Relaxed structures from a DFT study of P substituting for Ru at the coincidence interface of RuAl(110) with Si-terminated 3C-SiC(111)

They can include metastable forms and reference structures, such as a clean host or a free molecule. Learned potentials proposed many of the starting structures, and made any amorphous part.

A slab (Al78C80PRu77Si80, net moment 9.3 μB), relaxed in r2SCAN with the first 66 atoms held:
316
Lattice="-8.9482 8.4365 0 -5.9655 -12.6547 0 0 0 33.66" pbc="T T F"
Si -3.815 -3.89 14.043
Si -0.074 -0.059 14.044
Si -10.504 2.497 14.022
Si -5.266 -9.76 14.102
Si -7.515 -7.658 14.121
Si -4.512 -6.818 14.068
Si -9.772 -5.571 14.098
Si -6.78 -4.674 14.054
Si -11.979 -3.455 14.092
Si -9.026 -2.583 14.074
Si -6.049 -1.75 14.074
Si -3.044 -0.958 14.117
Si -11.249 -0.465 14.066
Si -8.294 0.38 14.081
Si -5.274 1.254 14.079
Si -2.323 2.077 14.072
Si -7.533 3.328 14.097
Si -4.564 4.195 14.066
Si -9.776 5.386 14.07
Si -6.815 6.277 14.053
C -4.012 -8.504 14.644
C -8.513 -4.281 14.636
C -10.742 -2.168 14.622
C -6.299 4.602 14.642
C -7.003 -9.369 14.675
C -9.242 -7.257 14.709
C -3.278 -5.556 14.661
C -11.516 -5.171 14.701
C -5.529 -3.414 14.696
C -2.553 -2.675 14.686
C -7.768 -1.312 14.749
C -4.812 -0.457 14.726
C -10.011 0.809 14.672
C -7.011 1.589 14.706
C -4.04 2.533 14.726
C -9.258 3.713 14.658
C -8.579 6.693 14.696
C -6.235 -6.356 14.803
C -13.73 -3.068 14.751
C -1.851 0.372 14.762
Ru -6.372 -0.106 16.366
Ru -6.388 -4.475 16.504
Ru -9.369 -4.341 16.546
Ru -3.488 -0.151 16.487
Ru -0.463 -0.214 16.475
Ru -9.481 -8.559 16.567
Ru -6.478 -8.618 16.611
Ru -12.351 -4.352 16.628
Ru -3.326 -4.41 16.563
Ru -9.439 -0.077 16.608
Al -11.008 1.851 16.601
Al -7.975 -6.51 16.725
Al -10.937 -6.439 16.668
Al -4.968 -2.362 16.663
Al -13.923 -2.303 16.742
Al -2.024 -2.256 16.685
Al -10.909 -2.214 16.676
Al -7.884 -2.237 16.699
Ru -12.575 -0.149 16.739
Al -7.847 1.945 16.654
Al -4.851 2.02 16.721
Ru -6.439 4.141 16.685
Al -7.944 6.161 16.658
Al -7.885 -10.7 16.758
Al -4.991 -6.472 16.762
Ru -9.382 3.953 16.754
P -7.299 -2.986 4.78
Si -5.333 -9.7 6.488
Si -7.573 -7.602 6.485
Si -4.582 -6.75 6.474
Si -6.85 -4.522 6.527
Si -8.871 -2.596 6.5
Si -6.17 -1.815 6.519
Si -3.096 -0.877 6.482
Si -11.278 -0.412 6.474
Si -0.126 -0.043 6.5
Si -5.335 1.238 6.485
Si -2.345 2.084 6.499
Si -10.542 2.514 6.505
Si -7.567 3.346 6.509
Si -4.577 4.19 6.513
Si -9.81 5.458 6.514
Si -6.833 6.288 6.514
Si -9.762 -5.494 6.565
Si -3.857 -3.808 6.555
Si -8.299 0.384 6.553
Si -12.014 -3.392 6.812
C -6.333 -6.295 7.029
C -10.717 -2.143 6.98
C -4.866 -0.496 7.028
C -7.058 -9.298 7.109
C -4.072 -8.458 7.095
C -9.298 -7.201 7.134
C -3.331 -5.511 7.113
C -11.53 -5.096 7.11
C -13.762 -2.979 7.072
C -2.588 -2.557 7.128
C -1.846 0.39 7.121
C -10.038 0.819 7.126
C -7.055 1.658 7.127
C -4.075 2.492 7.121
C -9.295 3.769 7.122
C -6.311 4.608 7.122
C -8.554 6.718 7.13
C -5.546 -3.405 7.248
C -7.805 -1.27 7.246
C -8.56 -4.261 7.256
Si -7.054 -9.305 9.013
Si -4.069 -8.463 9.003
Si -9.286 -7.208 9.037
Si -6.312 -6.342 8.994
Si -3.327 -5.52 9.017
Si -13.77 -2.985 9.039
Si -2.583 -2.565 9.03
Si -10.755 -2.142 9.033
Si -4.83 -0.471 8.995
Si -1.841 0.383 9.021
Si -10.037 0.814 9.026
Si -7.048 1.654 9.029
Si -4.069 2.494 9.024
Si -9.292 3.758 9.021
Si -6.31 4.601 9.025
Si -8.554 6.706 9.034
Si -11.529 -5.099 9.069
Si -8.543 -4.26 9.105
Si -5.547 -3.41 9.093
Si -7.791 -1.287 9.092
C -6.553 -11.004 9.63
C -5.803 -8.046 9.62
C -11.026 -6.789 9.647
C -13.271 -4.679 9.644
C -2.078 -4.261 9.637
C -12.503 -1.73 9.612
C -3.575 0.791 9.632
C -11.773 1.223 9.632
C -8.783 2.065 9.642
C -5.799 2.914 9.644
C -8.042 5.015 9.646
C -8.781 -8.901 9.652
C -8.036 -5.958 9.673
C -5.056 -5.115 9.654
C -10.284 -3.833 9.678
C -7.289 -2.991 9.699
C -4.306 -2.136 9.67
C -1.335 -1.305 9.654
C -9.535 -0.881 9.653
C -6.535 -0.03 9.67
Si -6.544 -11.003 11.543
Si -5.791 -8.061 11.547
Si -5.05 -5.12 11.541
Si -2.075 -4.268 11.533
Si -12.499 -1.734 11.546
Si -11.766 1.211 11.534
Si -8.776 2.058 11.541
Si -5.795 2.918 11.544
Si -8.043 5.002 11.549
Si -8.777 -8.893 11.559
Si -11.027 -6.793 11.554
Si -8.028 -5.963 11.569
Si -13.265 -4.683 11.55
Si -10.277 -3.838 11.584
Si -7.284 -2.995 11.576
Si -4.306 -2.148 11.561
Si -1.334 -1.318 11.556
Si -9.532 -0.886 11.555
Si -6.535 -0.029 11.566
Si -3.564 0.796 11.55
C -3.811 -3.849 12.145
C -11.256 -0.473 12.146
C -10.516 2.471 12.133
C -5.282 -9.767 12.158
C -7.511 -7.641 12.195
C -4.548 -6.803 12.165
C -9.772 -5.543 12.182
C -6.776 -4.7 12.168
C -12.019 -3.433 12.174
C -9.012 -2.574 12.176
C -6.036 -1.726 12.186
C -3.064 -0.894 12.203
C -0.092 -0.044 12.158
C -8.275 0.366 12.166
C -5.282 1.233 12.179
C -2.312 2.056 12.165
C -7.526 3.308 12.169
C -4.548 4.178 12.152
C -9.775 5.425 12.159
C -6.808 6.279 12.153
Ru -6.447 -10.721 18.745
Al -7.956 -8.585 18.706
Ru -12.399 -6.483 18.741
Ru -3.459 -6.506 18.74
Ru -9.441 -6.446 18.729
Al -13.896 -4.379 18.739
Al -7.912 -4.361 18.68
Al -4.937 -4.38 18.681
Ru -9.407 -2.262 18.697
Ru -6.423 -2.258 18.67
Ru -12.41 -2.237 18.724
Ru -3.476 -2.239 18.698
Al -10.87 -0.157 18.745
Al -4.963 -0.155 18.698
Al -1.944 -0.174 18.728
Al -7.913 -0.148 18.705
Ru -3.438 1.926 18.743
Ru -9.437 1.998 18.668
Ru -6.419 1.952 18.693
Al -4.902 4.068 18.75
Ru -9.422 6.145 18.676
Al -5.023 -8.595 18.826
Ru -6.464 -6.478 18.765
Al -10.939 -4.348 18.759
Al -10.99 4.077 18.792
Al -7.885 4.07 18.832
Ru -9.41 -8.591 20.839
Al -10.914 -6.477 20.849
Ru -12.412 -4.374 20.849
Ru -9.414 -4.358 20.836
Ru -6.44 -4.362 20.817
Ru -3.487 -4.369 20.845
Al -13.903 -2.259 20.845
Al -10.91 -2.255 20.823
Al -7.916 -2.255 20.823
Al -4.965 -2.256 20.832
Al -1.967 -2.267 20.815
Ru -6.439 -0.15 20.817
Ru -3.461 -0.162 20.836
Ru -0.47 -0.166 20.831
Ru -9.41 -0.143 20.828
Al -4.946 1.95 20.844
Al -10.907 1.96 20.83
Al -7.932 1.96 20.815
Ru -9.433 4.064 20.847
Al -7.928 6.162 20.83
Al -7.928 -10.716 20.86
Ru -6.474 -8.591 20.873
Al -7.948 -6.468 20.856
Al -4.959 -6.485 20.856
Ru -12.401 -0.147 20.852
Ru -6.416 4.054 20.862
Al -4.952 -8.586 22.949
Al -13.902 -4.374 22.947
Al -10.911 -4.369 22.942
Al -7.923 -4.363 22.95
Ru -12.406 -2.262 22.947
Ru -9.424 -2.258 22.935
Ru -3.456 -2.265 22.937
Al -7.92 -0.154 22.946
Al -4.956 -0.158 22.949
Al -1.965 -0.155 22.94
Al -10.911 -0.147 22.939
Ru -9.417 1.956 22.944
Al -10.918 4.061 22.943
Al -7.93 4.063 22.942
Ru -9.424 6.171 22.944
Ru -6.437 -10.701 22.966
Al -7.945 -8.59 22.971
Ru -12.409 -6.48 22.958
Ru -9.425 -6.476 22.963
Ru -6.448 -6.481 22.964
Ru -3.46 -6.478 22.951
Al -4.97 -4.367 22.958
Ru -6.443 -2.258 22.98
Ru -6.438 1.958 22.952
Ru -3.46 1.954 22.96
Al -4.936 4.067 22.957
Ru -6.435 -8.587 25.044
Ru -12.409 -4.371 25.037
Ru -9.427 -4.369 25.038
Ru -3.456 -4.365 25.033
Al -10.916 -2.264 25.04
Al -7.954 -2.262 25.044
Al -4.928 -2.261 25.045
Al -1.964 -2.259 25.039
Ru -12.405 -0.152 25.039
Ru -9.425 -0.158 25.03
Ru -3.455 -0.154 25.037
Ru -0.472 -0.151 25.039
Al -10.912 1.957 25.048
Ru -9.423 4.066 25.038
Ru -6.447 4.064 25.036
Al -7.929 -10.695 25.068
Ru -9.427 -8.589 25.061
Al -10.92 -6.482 25.067
Al -7.944 -6.485 25.073
Al -4.939 -6.481 25.06
Ru -6.444 -4.361 25.105
Al -13.892 -2.26 25.065
Ru -6.44 -0.161 25.099
Al -7.943 1.958 25.055
Al -4.941 1.961 25.066
Al -7.938 6.174 25.06
Al -7.908 -8.577 27.141
Al -4.941 -8.585 27.127
Al -13.897 -4.369 27.12
Al -10.929 -4.408 27.12
Al -8.004 -4.433 27.118
Al -4.884 -4.406 27.112
Ru -12.391 -2.264 27.15
Ru -9.455 -2.271 27.125
Ru -3.425 -2.253 27.124
Al -10.915 -0.143 27.117
Al -7.996 -0.121 27.109
Al -4.882 -0.096 27.114
Al -1.954 -0.116 27.121
Ru -6.454 1.93 27.146
Al -10.912 4.056 27.117
Al -7.938 4.062 27.122
Al -4.979 4.051 27.137
Ru -9.438 6.179 27.148
Ru -6.42 -10.687 27.161
Ru -12.428 -6.49 27.157
Ru -9.448 -6.513 27.167
Ru -6.429 -6.456 27.152
Ru -3.441 -6.492 27.155
Ru -9.436 1.968 27.153
Ru -3.438 1.987 27.166

A slab (Al78C80PRu77Si80, net moment 10.6 μB), relaxed in r2SCAN with the first 66 atoms held:
316
Lattice="-8.9482 8.4365 0 -5.9655 -12.6547 0 0 0 33.66" pbc="T T F"
Si -3.815 -3.89 14.043
Si -0.074 -0.059 14.044
Si -10.504 2.497 14.022
Si -5.266 -9.76 14.102
Si -7.515 -7.658 14.121
Si -4.512 -6.818 14.068
Si -9.772 -5.571 14.098
Si -6.78 -4.674 14.054
Si -11.979 -3.455 14.092
Si -9.026 -2.583 14.074
Si -6.049 -1.75 14.074
Si -3.044 -0.958 14.117
Si -11.249 -0.465 14.066
Si -8.294 0.38 14.081
Si -5.274 1.254 14.079
Si -2.323 2.077 14.072
Si -7.533 3.328 14.097
Si -4.564 4.195 14.066
Si -9.776 5.386 14.07
Si -6.815 6.277 14.053
C -4.012 -8.504 14.644
C -8.513 -4.281 14.636
C -10.742 -2.168 14.622
C -6.299 4.602 14.642
C -7.003 -9.369 14.675
C -9.242 -7.257 14.709
C -3.278 -5.556 14.661
C -11.516 -5.171 14.701
C -5.529 -3.414 14.696
C -2.553 -2.675 14.686
C -7.768 -1.312 14.749
C -4.812 -0.457 14.726
C -10.011 0.809 14.672
C -7.011 1.589 14.706
C -4.04 2.533 14.726
C -9.258 3.713 14.658
C -8.579 6.693 14.696
C -6.235 -6.356 14.803
C -13.73 -3.068 14.751
C -1.851 0.372 14.762
Ru -6.372 -0.106 16.366
Ru -6.388 -4.475 16.504
Ru -9.369 -4.341 16.546
Ru -3.488 -0.151 16.487
Ru -0.463 -0.214 16.475
Ru -9.481 -8.559 16.567
Ru -6.478 -8.618 16.611
Ru -12.351 -4.352 16.628
Ru -3.326 -4.41 16.563
Ru -9.439 -0.077 16.608
Al -11.008 1.851 16.601
Al -7.975 -6.51 16.725
Al -10.937 -6.439 16.668
Al -4.968 -2.362 16.663
Al -13.923 -2.303 16.742
Al -2.024 -2.256 16.685
Al -10.909 -2.214 16.676
Al -7.884 -2.237 16.699
Ru -12.575 -0.149 16.739
Al -7.847 1.945 16.654
Al -4.851 2.02 16.721
Ru -6.439 4.141 16.685
Al -7.944 6.161 16.658
Al -7.885 -10.7 16.758
Al -4.991 -6.472 16.762
Ru -9.382 3.953 16.754
Si -5.338 -9.701 6.504
Si -7.564 -7.611 6.519
Si -4.591 -6.765 6.51
Si -9.779 -5.51 6.52
Si -6.808 -4.666 6.521
Si -3.834 -3.812 6.505
Si -9.023 -2.555 6.514
Si -6.063 -1.706 6.511
Si -3.094 -0.865 6.515
Si -11.295 -0.419 6.507
Si -0.131 -0.042 6.513
Si -8.303 0.4 6.506
Si -5.321 1.243 6.515
Si -2.344 2.082 6.515
Si -10.543 2.509 6.501
Si -7.565 3.346 6.508
Si -4.574 4.193 6.519
Si -9.809 5.456 6.513
Si -6.838 6.286 6.514
Si -12.04 -3.395 6.851
C -7.062 -9.308 7.13
C -4.079 -8.464 7.121
C -9.297 -7.197 7.138
C -6.317 -6.358 7.139
C -3.332 -5.513 7.108
C -11.534 -5.098 7.105
C -8.546 -4.247 7.134
C -5.566 -3.402 7.125
C -13.781 -2.98 7.093
C -2.586 -2.557 7.128
C -10.78 -2.133 7.095
C -7.798 -1.291 7.132
C -4.82 -0.448 7.135
C -1.841 0.392 7.14
C -10.038 0.814 7.122
C -7.056 1.657 7.126
C -4.071 2.503 7.135
C -9.296 3.766 7.12
C -6.311 4.609 7.123
C -8.556 6.716 7.133
Si -7.054 -9.307 9.032
Si -4.072 -8.467 9.028
Si -9.287 -7.205 9.039
Si -6.307 -6.364 9.038
Si -3.326 -5.519 9.012
Si -8.535 -4.254 9.041
Si -5.557 -3.409 9.026
Si -2.583 -2.567 9.027
Si -7.787 -1.297 9.032
Si -4.814 -0.453 9.035
Si -1.84 0.384 9.039
Si -10.035 0.814 9.023
Si -7.051 1.654 9.026
Si -4.067 2.498 9.037
Si -9.293 3.757 9.02
Si -6.312 4.6 9.026
Si -8.555 6.705 9.037
Si -11.528 -5.101 9.067
Si -13.776 -2.983 9.06
Si -10.773 -2.138 9.063
C -6.555 -11.005 9.649
C -11.028 -6.79 9.648
C -5.056 -5.104 9.639
C -13.27 -4.681 9.648
C -2.078 -4.262 9.636
C -12.514 -1.73 9.646
C -9.524 -0.882 9.638
C -11.771 1.224 9.634
C -8.784 2.065 9.641
C -5.801 2.913 9.646
C -8.043 5.013 9.647
C -8.781 -8.895 9.661
C -5.801 -8.059 9.658
C -8.041 -5.947 9.662
C -10.274 -3.838 9.66
C -7.288 -2.992 9.652
C -4.313 -2.146 9.654
C -1.337 -1.307 9.659
C -6.545 -0.036 9.657
C -3.565 0.803 9.664
Si -5.049 -5.112 11.533
Si -2.075 -4.268 11.533
Si -9.524 -0.885 11.546
Si -11.764 1.212 11.535
Si -8.776 2.058 11.541
Si -5.797 2.916 11.546
Si -8.044 5.001 11.55
Si -6.544 -11.003 11.556
Si -8.778 -8.89 11.566
Si -5.79 -8.066 11.565
Si -11.029 -6.793 11.555
Si -8.032 -5.955 11.564
Si -13.264 -4.684 11.553
Si -10.27 -3.842 11.575
Si -7.284 -2.996 11.551
Si -4.31 -2.155 11.552
Si -12.502 -1.734 11.561
Si -1.335 -1.32 11.559
Si -6.543 -0.034 11.559
Si -3.561 0.801 11.565
C -3.81 -3.849 12.146
C -11.251 -0.473 12.144
C -10.515 2.471 12.134
C -5.283 -9.77 12.176
C -7.514 -7.635 12.196
C -4.548 -6.798 12.163
C -9.774 -5.544 12.182
C -6.776 -4.695 12.159
C -12.014 -3.436 12.172
C -9.008 -2.576 12.166
C -6.039 -1.73 12.176
C -3.068 -0.897 12.201
C -0.092 -0.045 12.161
C -8.276 0.367 12.167
C -5.286 1.23 12.178
C -2.311 2.061 12.175
C -7.527 3.307 12.17
C -4.55 4.178 12.154
C -9.775 5.424 12.16
C -6.809 6.278 12.155
Ru -6.447 -10.722 18.748
Al -7.957 -8.585 18.709
Ru -12.399 -6.48 18.744
Ru -3.459 -6.506 18.74
Ru -9.442 -6.446 18.73
Al -13.895 -4.378 18.743
Al -7.914 -4.361 18.676
Al -4.937 -4.38 18.678
Ru -9.409 -2.262 18.694
Ru -6.423 -2.257 18.666
Ru -12.412 -2.237 18.724
Ru -3.474 -2.238 18.695
Al -10.872 -0.156 18.744
Al -4.963 -0.153 18.694
Al -1.942 -0.173 18.729
Al -7.913 -0.146 18.702
Ru -3.436 1.927 18.744
Ru -9.437 1.999 18.667
Ru -6.418 1.956 18.693
Ru -9.42 6.147 18.676
Al -5.021 -8.595 18.827
Ru -6.465 -6.48 18.764
Al -10.941 -4.348 18.761
Al -10.988 4.077 18.791
Al -7.886 4.073 18.833
Al -4.901 4.068 18.752
Ru -9.41 -8.591 20.844
Ru -9.416 -4.362 20.835
Ru -6.441 -4.367 20.808
Ru -3.485 -4.371 20.84
Al -10.921 -2.257 20.815
Al -7.92 -2.254 20.807
Al -4.96 -2.256 20.816
Al -1.956 -2.265 20.806
Ru -3.459 -0.159 20.834
Ru -0.469 -0.163 20.839
Ru -9.412 -0.141 20.823
Ru -6.437 -0.145 20.809
Al -10.907 1.961 20.831
Al -7.932 1.963 20.813
Al -4.945 1.955 20.845
Ru -9.433 4.067 20.85
Al -7.935 6.164 20.842
Al -7.928 -10.714 20.868
Ru -6.471 -8.598 20.872
Al -10.914 -6.478 20.857
Al -7.948 -6.474 20.857
Al -4.959 -6.488 20.854
Ru -12.413 -4.377 20.857
Al -13.894 -2.26 20.857
Ru -12.401 -0.149 20.855
Ru -6.419 4.061 20.863
Ru -3.464 -6.479 22.948
Al -7.92 -4.369 22.941
Al -4.969 -4.371 22.945
Ru -9.447 -2.26 22.909
Ru -6.442 -2.259 22.934
Ru -3.432 -2.263 22.911
Al -7.921 -0.152 22.934
Al -4.959 -0.152 22.941
Al -10.908 -0.143 22.942
Ru -9.412 1.957 22.94
Al -10.92 4.055 22.945
Al -7.935 4.064 22.947
Ru -6.429 -10.702 22.976
Al -7.936 -8.591 22.973
Al -4.947 -8.587 22.954
Ru -12.417 -6.479 22.97
Ru -9.422 -6.481 22.97
Ru -6.446 -6.473 22.97
Al -13.902 -4.374 22.962
Al -10.907 -4.379 22.952
Ru -12.395 -2.265 22.974
Al -1.969 -0.145 22.951
Ru -6.441 1.949 22.959
Ru -3.463 1.959 22.967
Al -4.944 4.067 22.959
Ru -9.436 6.173 22.971
Al -8 -2.264 24.923
Al -4.882 -2.26 24.923
Ru -12.396 -4.373 25.046
Ru -9.396 -4.381 25.049
Ru -3.474 -4.376 25.041
Ru -12.389 -0.158 25.047
Ru -0.487 -0.15 25.049
Ru -9.406 -0.149 25.039
Ru -3.484 -0.143 25.048
Al -10.912 1.957 25.015
Ru -9.438 4.072 25.046
Ru -6.456 4.081 25.042
Al -7.934 -10.698 25.073
Ru -9.427 -8.59 25.052
Ru -6.426 -8.604 25.051
Al -10.914 -6.479 25.073
Al -7.911 -6.488 25.078
Al -4.954 -6.487 25.058
Ru -6.435 -4.302 25.112
Al -13.876 -2.272 25.096
Al -10.869 -2.272 25.096
Al -2.01 -2.252 25.095
Ru -6.448 -0.22 25.107
Al -7.927 1.964 25.054
Al -4.974 1.964 25.072
Al -7.955 6.185 25.093
P -6.441 -2.264 26.961
Al -7.914 -8.6 27.142
Al -4.908 -8.647 27.147
Ru -3.386 -6.545 27.133
Al -7.943 -4.536 27.143
Al -4.895 -4.53 27.138
Al -13.897 -4.37 27.135
Al -10.855 -4.365 27.132
Al -2.033 -4.296 27.129
Al -10.846 -0.229 27.129
Al -2.027 -0.159 27.133
Al -7.985 0.003 27.136
Al -4.942 0.009 27.14
Ru -9.492 2.02 27.132
Al -7.971 4.123 27.142
Al -4.972 4.073 27.138
Ru -6.439 -10.718 27.163
Ru -12.409 -6.46 27.16
Ru -9.441 -6.53 27.167
Ru -6.404 -6.544 27.172
Ru -12.338 -2.293 27.172
Ru -9.177 -2.275 27.165
Ru -3.704 -2.25 27.164
Ru -6.479 2.016 27.166
Ru -3.445 2.003 27.166
Ru -9.491 6.206 27.171
